Relaxed surfaces of NiZr7Te14 (P-3)

Miller indices refer to the conventional cell with roughly a = 10.5 Å, c = 6.7 Å. A slab's termination, or an adsorbate's site, needn't be the most stable one. Unless it was free, the lattice is the bulk crystal's, which may come from another functional.

A (0001) slab with F added as an adsorbate (1 F, 4 Ni, 56 Te and 28 Zr atoms, net moment 0.4 μB), relaxed in r2SCAN with the first 45 atoms held:
89
Lattice="10.5745 0 0 0 18.3156 0 0 0 28.4399" pbc="T T F"
Ni -0.001 0.004 7.319
Te 8.199 0.462 7.758
Te 1.573 1.84 7.761
Te 5.286 3.084 7.822
Te 9.074 4.356 7.833
Te 2.28 5.711 7.838
Te 6.044 7 7.826
Te 9.807 8.291 7.837
Te 3.035 9.592 7.825
Te 6.795 10.895 7.822
Te 0.003 12.191 7.823
Te 3.795 13.49 7.831
Te 7.568 14.847 7.835
Te 0.792 16.035 7.757
Te 4.489 17.452 7.836
Zr 3.786 1.34 9.597
Zr 7.536 2.638 9.599
Zr 0.781 3.969 9.603
Zr 4.549 5.252 9.601
Zr 8.298 6.528 9.597
Zr 1.492 7.885 9.605
Zr 5.29 9.168 9.617
Zr 9.058 10.48 9.602
Zr 2.261 11.751 9.598
Zr 6.075 13.082 9.593
Zr 9.831 14.364 9.594
Zr 3.026 15.654 9.596
Zr 6.757 17.022 9.59
Zr 10.573 0.009 9.69
Te 6.041 0.882 11.356
Te 9.818 2.201 11.399
Te 3.028 3.506 11.364
Te 6.797 4.801 11.372
Te 10.571 6.125 11.366
Te 3.781 7.432 11.415
Te 7.547 8.724 11.413
Te 0.743 10.043 11.379
Te 4.539 11.343 11.408
Te 8.319 12.652 11.37
Te 1.511 13.947 11.364
Te 5.289 15.256 11.354
Te 9.054 16.569 11.398
Te 2.274 17.879 11.398
Ni 5.287 9.166 12.931
Ni 0.001 18.307 13.009
Te 8.322 0.43 14.534
Te 1.513 1.729 14.531
Te 3.055 9.586 14.549
Te 0.762 16.127 14.538
Te 5.294 3.043 14.582
Te 9.065 4.362 14.57
Te 2.263 5.655 14.573
Te 6.037 6.983 14.554
Te 9.813 8.278 14.563
Te 6.776 10.874 14.55
Te 0.009 12.213 14.569
Te 3.786 13.509 14.589
Te 7.557 14.806 14.569
Te 4.555 17.425 14.57
Zr 3.801 1.273 16.342
Zr 0.744 3.919 16.347
Zr 4.517 5.206 16.342
Zr 8.313 6.533 16.341
Zr 1.491 7.832 16.318
Zr 9.096 10.46 16.32
Zr 2.247 11.788 16.335
Zr 6.067 13.094 16.341
Zr 3.041 15.692 16.349
Zr 6.808 16.996 16.345
Zr 0.012 18.3 16.329
Zr 7.572 2.646 16.351
Zr 5.292 9.134 16.37
Zr 9.795 14.39 16.35
Te 6.065 0.858 18.105
Te 9.826 2.162 18.115
Te 3.018 3.456 18.103
Te 6.793 4.805 18.118
Te 0.002 6.095 18.111
Te 3.71 7.36 18.146
Te 7.635 8.723 18.148
Te 0.768 10.022 18.1
Te 8.312 12.629 18.111
Te 1.512 13.952 18.111
Te 5.3 15.252 18.118
Te 9.082 16.572 18.12
Te 2.265 17.873 18.115
Te 4.523 11.356 18.173
Ni 5.293 9.131 19.11
F 5.541 8.421 20.719

A (0001) slab with F added as an adsorbate (1 F, 4 Ni, 56 Te and 28 Zr atoms, net moment 1.9 μB), relaxed in r2SCAN with the first 45 atoms held:
89
Lattice="10.5745 0 0 0 18.3156 0 0 0 28.4399" pbc="T T F"
Ni -0.001 0.004 7.319
Te 8.199 0.462 7.758
Te 1.573 1.84 7.761
Te 5.286 3.084 7.822
Te 9.074 4.356 7.833
Te 2.28 5.711 7.838
Te 6.044 7 7.826
Te 9.807 8.291 7.837
Te 3.035 9.592 7.825
Te 6.795 10.895 7.822
Te 0.003 12.191 7.823
Te 3.795 13.49 7.831
Te 7.568 14.847 7.835
Te 0.792 16.035 7.757
Te 4.489 17.452 7.836
Zr 3.786 1.34 9.597
Zr 7.536 2.638 9.599
Zr 0.781 3.969 9.603
Zr 4.549 5.252 9.601
Zr 8.298 6.528 9.597
Zr 1.492 7.885 9.605
Zr 5.29 9.168 9.617
Zr 9.058 10.48 9.602
Zr 2.261 11.751 9.598
Zr 6.075 13.082 9.593
Zr 9.831 14.364 9.594
Zr 3.026 15.654 9.596
Zr 6.757 17.022 9.59
Zr 10.573 0.009 9.69
Te 6.041 0.882 11.356
Te 9.818 2.201 11.399
Te 3.028 3.506 11.364
Te 6.797 4.801 11.372
Te 10.571 6.125 11.366
Te 3.781 7.432 11.415
Te 7.547 8.724 11.413
Te 0.743 10.043 11.379
Te 4.539 11.343 11.408
Te 8.319 12.652 11.37
Te 1.511 13.947 11.364
Te 5.289 15.256 11.354
Te 9.054 16.569 11.398
Te 2.274 17.879 11.398
Ni 5.287 9.166 12.931
Ni 0.001 18.307 13.009
Te 10.526 12.22 14.444
Te 8.336 0.424 14.516
Te 1.514 1.714 14.495
Te 5.325 3.048 14.535
Te 9.067 4.388 14.548
Te 2.278 5.633 14.533
Te 6.055 6.993 14.538
Te 4.591 17.446 14.522
Te 2.961 9.655 14.608
Te 6.83 10.923 14.626
Te 3.635 13.476 14.646
Te 0.706 16.071 14.579
Te 9.804 8.391 14.668
Te 7.601 14.759 14.655
Zr 3.826 1.28 16.282
Zr 7.586 2.639 16.314
Zr 0.748 3.908 16.297
Zr 4.525 5.19 16.297
Zr 8.343 6.559 16.347
Zr 1.517 7.777 16.319
Zr 5.258 9.165 16.259
Zr 3.043 15.768 16.302
Zr 6.827 16.964 16.329
Zr 0.011 18.284 16.307
Zr 5.921 13.115 16.355
Zr 2.039 11.865 16.546
Zr 9.201 10.596 16.56
Zr 9.809 14.211 16.552
F 10.551 12.224 17.295
Te 6.069 0.879 18.059
Te 9.83 2.16 18.082
Te 3.017 3.454 18.05
Te 6.803 4.795 18.077
Te 10.57 6.015 18.098
Te 5.283 15.353 18.111
Te 9.086 16.571 18.118
Te 2.274 17.971 18.082
Te 3.756 7.265 18.166
Te 7.655 8.708 18.202
Te 4.387 11.416 18.204
Te 0.875 9.71 18.269
Te 7.946 12.691 18.284
Te 1.686 14.258 18.263
Ni 5.27 9.152 18.619

A (0001) slab with F added as an adsorbate (1 F, 4 Ni, 56 Te and 28 Zr atoms, net moment 1.8 μB), relaxed in r2SCAN with the first 45 atoms held:
89
Lattice="10.5745 0 0 0 18.3156 0 0 0 28.4399" pbc="T T F"
Ni -0.001 0.004 7.319
Te 8.199 0.462 7.758
Te 1.573 1.84 7.761
Te 5.286 3.084 7.822
Te 9.074 4.356 7.833
Te 2.28 5.711 7.838
Te 6.044 7 7.826
Te 9.807 8.291 7.837
Te 3.035 9.592 7.825
Te 6.795 10.895 7.822
Te 0.003 12.191 7.823
Te 3.795 13.49 7.831
Te 7.568 14.847 7.835
Te 0.792 16.035 7.757
Te 4.489 17.452 7.836
Zr 3.786 1.34 9.597
Zr 7.536 2.638 9.599
Zr 0.781 3.969 9.603
Zr 4.549 5.252 9.601
Zr 8.298 6.528 9.597
Zr 1.492 7.885 9.605
Zr 5.29 9.168 9.617
Zr 9.058 10.48 9.602
Zr 2.261 11.751 9.598
Zr 6.075 13.082 9.593
Zr 9.831 14.364 9.594
Zr 3.026 15.654 9.596
Zr 6.757 17.022 9.59
Zr 10.573 0.009 9.69
Te 6.041 0.882 11.356
Te 9.818 2.201 11.399
Te 3.028 3.506 11.364
Te 6.797 4.801 11.372
Te 10.571 6.125 11.366
Te 3.781 7.432 11.415
Te 7.547 8.724 11.413
Te 0.743 10.043 11.379
Te 4.539 11.343 11.408
Te 8.319 12.652 11.37
Te 1.511 13.947 11.364
Te 5.289 15.256 11.354
Te 9.054 16.569 11.398
Te 2.274 17.879 11.398
Ni 5.287 9.166 12.931
Ni 0.001 18.307 13.009
Te 9.087 4.356 14.542
Te 2.255 5.663 14.535
Te 6.041 6.965 14.486
Te 9.822 8.274 14.51
Te 3.014 9.611 14.483
Te 6.81 10.893 14.48
Te 10.571 12.22 14.532
Te 3.768 13.535 14.533
Te 7.553 14.824 14.541
Te 5.298 3.033 14.559
Te 4.548 17.432 14.562
Te 8.525 0.399 14.813
Te 1.382 1.574 14.822
Te 0.675 16.326 14.818
Zr 5.28 9.153 16.196
Zr 7.56 2.676 16.338
Zr 0.742 3.952 16.342
Zr 4.512 5.206 16.287
Zr 8.325 6.567 16.277
Zr 1.506 7.829 16.272
Zr 9.107 10.454 16.273
Zr 2.256 11.798 16.29
Zr 6.015 13.074 16.274
Zr 9.786 14.354 16.34
Zr 3.051 15.703 16.339
Zr 6.813 16.965 16.343
Zr 3.823 1.281 16.351
Zr 0 0.002 17.233
Te 0.79 10.032 18.046
Te 6.129 0.878 18.095
Te 3.035 3.488 18.085
Te 6.755 4.891 18.066
Te 10.572 6.181 18.078
Te 3.698 7.341 18.126
Te 7.661 8.701 18.127
Te 4.486 11.421 18.131
Te 8.257 12.535 18.057
Te 1.496 13.941 18.082
Te 5.293 15.18 18.097
Te 9.694 2.6 18.255
Te 8.804 16.224 18.258
Te 2.681 17.795 18.259
Ni 5.293 9.149 18.573
F 10.559 0.006 19.191

A (0001) slab (4 Ni, 56 Te and 28 Zr atoms, net moment 1.4 μB), relaxed in r2SCAN with the first 45 atoms held:
88
Lattice="10.5745 0 0 0 18.3156 0 0 0 28.4399" pbc="T T F"
Ni -0.001 0.004 7.319
Te 8.199 0.462 7.758
Te 1.573 1.84 7.761
Te 5.286 3.084 7.822
Te 9.074 4.356 7.833
Te 2.28 5.711 7.838
Te 6.044 7 7.826
Te 9.807 8.291 7.837
Te 3.035 9.592 7.825
Te 6.795 10.895 7.822
Te 0.003 12.191 7.823
Te 3.795 13.49 7.831
Te 7.568 14.847 7.835
Te 0.792 16.035 7.757
Te 4.489 17.452 7.836
Zr 3.786 1.34 9.597
Zr 7.536 2.638 9.599
Zr 0.781 3.969 9.603
Zr 4.549 5.252 9.601
Zr 8.298 6.528 9.597
Zr 1.492 7.885 9.605
Zr 5.29 9.168 9.617
Zr 9.058 10.48 9.602
Zr 2.261 11.751 9.598
Zr 6.075 13.082 9.593
Zr 9.831 14.364 9.594
Zr 3.026 15.654 9.596
Zr 6.757 17.022 9.59
Zr 10.573 0.009 9.69
Te 6.041 0.882 11.356
Te 9.818 2.201 11.399
Te 3.028 3.506 11.364
Te 6.797 4.801 11.372
Te 10.571 6.125 11.366
Te 3.781 7.432 11.415
Te 7.547 8.724 11.413
Te 0.743 10.043 11.379
Te 4.539 11.343 11.408
Te 8.319 12.652 11.37
Te 1.511 13.947 11.364
Te 5.289 15.256 11.354
Te 9.054 16.569 11.398
Te 2.274 17.879 11.398
Ni 5.287 9.166 12.931
Ni 0.001 18.307 13.009
Te 8.321 0.43 14.526
Te 1.511 1.723 14.526
Te 6.05 6.952 14.543
Te 3.019 9.592 14.542
Te 6.812 10.901 14.542
Te 0.753 16.126 14.534
Te 5.295 3.03 14.575
Te 9.07 4.352 14.569
Te 2.264 5.649 14.577
Te 9.825 8.272 14.584
Te 0.003 12.214 14.587
Te 3.781 13.523 14.578
Te 7.549 14.817 14.572
Te 4.549 17.426 14.563
Zr 5.295 9.143 16.25
Zr 3.799 1.27 16.334
Zr 7.57 2.625 16.344
Zr 0.745 3.902 16.341
Zr 4.514 5.186 16.337
Zr 8.329 6.515 16.341
Zr 1.505 7.814 16.343
Zr 9.109 10.451 16.349
Zr 2.266 11.816 16.344
Zr 6.037 13.106 16.348
Zr 9.794 14.391 16.35
Zr 3.028 15.716 16.344
Zr 6.806 16.99 16.34
Zr 0.004 18.301 16.324
Te 6.06 0.863 18.103
Te 9.823 2.154 18.116
Te 3.015 3.443 18.104
Te 6.794 4.796 18.109
Te 0.007 6.071 18.119
Te 0.802 10.018 18.105
Te 8.3 12.622 18.108
Te 1.499 13.977 18.113
Te 5.29 15.277 18.119
Te 9.072 16.575 18.12
Te 2.258 17.878 18.117
Te 3.72 7.315 18.179
Te 7.668 8.691 18.182
Te 4.501 11.432 18.184
Ni 5.295 9.149 18.622
